Relaxed structures from a DFT study of gaseous ScCl2(SH); name: dichloro(sulfanyl)scandium

They can include metastable forms and fragments. An ion may have rearranged or come apart. Learned potentials proposed many of the starting structures.

The neutral form of ScCl2(SH) (2 Cl, 1 H, 1 S and 1 Sc atoms, singlet), relaxed in ωB97X-D3(BJ):
5
pbc="F F F"
Sc 0.507 -0.026 -0.292
Cl -0.322 1.462 -1.803
Cl 2.584 -0.949 -0.381
S -0.907 -0.648 1.484
H -1.862 0.161 0.992

The cation of ScCl2(SH) (2 Cl, 1 H, 1 S and 1 Sc atoms, charge +1, doublet), relaxed in ωB97X-D3(BJ):
5
pbc="F F F"
Sc 0.374 -0.514 -0.965
Cl -0.566 1.286 -1.831
Cl 2.265 -0.319 0.158
S -1.197 -0.844 1.096
H -0.876 0.39 1.541

The anion of ScCl2(SH) (2 Cl, 1 H, 1 S and 1 Sc atoms, charge -1, doublet), relaxed in ωB97X-D3(BJ):
5
pbc="F F F"
Sc 0.544 -0.012 -0.274
Cl -0.327 1.542 -1.88
Cl 2.776 -0.887 -0.338
S -1.027 -0.708 1.531
H -1.966 0.066 0.96

The neutral form of ScCl(SH) (1 Cl, 1 H, 1 S and 1 Sc atoms, doublet), relaxed in ωB97X-D3(BJ):
4
pbc="F F F"
Sc 0.503 -0.251 -0.522
Cl 0.993 -2.441 -1.121
S -1.122 1.331 0.259
H -0.374 1.361 1.384

The cation of ScCl(SH) (1 Cl, 1 H, 1 S and 1 Sc atoms, charge +1, singlet), relaxed in ωB97X-D3(BJ):
4
pbc="F F F"
Sc 0.625 0.094 -1.082
Cl 0.721 -1.983 -0.394
S -0.544 1.453 0.315
H -0.802 0.436 1.161

The anion of ScCl(SH) (1 Cl, 1 H, 1 S and 1 Sc atoms, charge -1, singlet), relaxed in ωB97X-D3(BJ):
4
pbc="F F F"
Sc 0.227 -0.462 -0.246
Cl 1.168 -2.401 -1.241
S -1.306 1.242 0.499
H -0.089 1.621 0.989
